Relaxed structures: Pbca HfO2(010) on P21 HfZrO4(001) [ferroelectric hafnia (100)]

1 cell of HfO2(010) on 1 of HfZrO4(001), with [100] along [100]; the film is strained by +0.1% and −2.9% in the plane and +1.4% along its normal. The learned potential PET-MAD placed the film on the substrate, for up to three pairs of terminations. DFT then relaxed up to 6 Å on each side of the interface, with the rest of the substrate held and the rest of the film rigid, and the same atoms of each slab alone.

The strained slab of Pbca HfO2(010) alone (16 Hf and 32 O atoms), relaxed in r2SCAN+rVV10:
48
Lattice="5.0394 0 0 0 5.0603 0 0 0 33.6" pbc="T T F"
O 2.743 0.195 7.095
O 0.224 1.276 7.095
Hf 3.593 1.688 8.073
Hf 1.073 4.843 8.073
O 2.278 3.17 8.939
O 4.798 3.361 8.939
O 2.206 0.743 9.511
O 4.726 0.728 9.511
Hf 0.975 2.211 10.382
Hf 3.495 4.319 10.382
O 4.143 2.623 11.336
O 1.624 3.907 11.336
O 4.121 0.082 12.159
O 1.602 1.387 12.159
Hf 3.482 1.826 13.103
Hf 0.962 4.704 13.103
O 4.777 3.213 14.045
O 2.256 3.317 14.046
O 2.237 0.686 14.501
O 4.757 0.785 14.501
Hf 1.012 2.172 15.443
Hf 3.531 4.358 15.442
O 2.892 2.617 16.387
O 0.374 3.915 16.385
O 2.893 0.086 17.213
O 0.373 1.385 17.213
Hf 3.531 1.827 18.157
Hf 1.011 4.703 18.155
O 2.236 3.214 19.098
O 4.757 3.316 19.098
O 4.775 0.683 19.554
O 2.256 0.786 19.553
Hf 0.961 2.172 20.495
Hf 3.48 4.358 20.495
O 4.13 2.616 21.448
O 1.611 3.914 21.45
O 4.15 0.095 22.266
O 1.631 1.375 22.264
Hf 3.497 1.784 23.22
Hf 0.976 4.745 23.221
O 2.208 3.27 24.095
O 4.728 3.259 24.095
O 2.281 0.641 24.676
O 4.799 0.827 24.675
Hf 1.079 2.312 25.524
Hf 3.598 4.216 25.525
O 2.717 2.756 26.538
O 0.197 3.775 26.534

The interface (24 Hf, 64 O and 8 Zr atoms), relaxed in r2SCAN+rVV10:
96
Lattice="5.0394 0 0 0 5.0603 0 0 0 53.76" pbc="T T F"
O 0.007 1.216 6.535
O 2.485 3.902 6.725
Hf 1.207 2.496 7.464
Hf 3.809 0.032 7.647
O 2.71 1.572 8.331
O 0.101 3.769 8.572
O 0.096 1.246 9.118
O 2.776 4.206 9.46
Zr 3.832 2.51 10.075
Zr 1.189 0.005 10.367
O 2.172 1.769 10.956
O 4.861 3.786 11.39
O 4.843 1.26 11.694
O 2.172 4.335 12.173
Hf 1.163 2.516 12.694
Hf 3.87 5.046 13.03
O 2.861 1.805 13.552
O 0.201 3.782 14.078
O 0.192 1.254 14.247
O 2.894 4.362 14.79
Zr 3.859 2.51 15.321
Zr 1.175 5.04 15.651
O 2.14 1.832 16.181
O 4.842 3.784 16.724
O 4.833 1.252 16.894
O 2.173 4.335 17.419
Hf 1.164 2.516 17.941
Hf 3.871 5.046 18.277
O 2.862 1.805 18.799
O 0.202 3.782 19.324
O 0.193 1.254 19.494
O 2.895 4.362 20.037
Zr 3.86 2.51 20.567
Zr 1.176 5.04 20.898
O 2.141 1.832 21.428
O 4.844 3.785 21.957
O 4.832 1.252 22.156
O 2.17 4.334 22.671
Hf 1.167 2.513 23.192
Hf 3.859 5.046 23.53
O 2.856 1.817 24.072
O 0.17 3.757 24.546
O 0.208 1.234 24.779
O 2.886 4.421 25.299
Zr 3.872 2.504 25.847
Zr 1.151 5.013 26.125
O 2.097 2.196 26.766
O 4.816 3.802 27.122
O 4.747 1.25 27.514
O 2.099 5.033 27.948
Hf 1.476 1.884 28.68
Hf 4.007 4.74 28.735
O 2.804 3.208 29.649
O 0.259 3.336 29.695
O 0.24 0.742 30.059
O 2.765 0.829 30.149
Hf 1.538 4.394 31.043
Hf 4.059 2.195 31.085
O 0.903 2.65 32.019
O 3.405 3.945 32.002
O 0.875 0.119 32.807
O 3.414 1.413 32.855
Hf 1.528 1.847 33.78
Hf 4.048 4.725 33.779
O 0.233 3.233 34.721
O 2.754 3.337 34.722
O 2.772 0.707 35.177
O 0.253 0.805 35.177
Hf 3.998 2.193 36.119
Hf 1.478 4.378 36.119
O 2.118 2.638 37.063
O 4.636 3.936 37.061
O 2.117 0.106 37.889
O 4.637 1.405 37.89
Hf 1.478 1.848 38.833
Hf 3.999 4.724 38.831
O 2.774 3.235 39.775
O 0.253 3.337 39.774
O 0.235 0.703 40.23
O 2.754 0.807 40.229
Hf 4.049 2.192 41.172
Hf 1.53 4.379 41.172
O 0.88 2.637 42.125
O 3.399 3.935 42.126
O 0.86 0.115 42.942
O 3.379 1.395 42.94
Hf 1.513 1.805 43.896
Hf 4.034 4.766 43.897
O 0.282 3.279 44.771
O 2.802 3.291 44.771
O 2.729 0.662 45.352
O 0.211 0.848 45.352
Hf 3.931 2.333 46.201
Hf 1.412 4.237 46.201
O 2.293 2.777 47.214
O 4.813 3.796 47.211
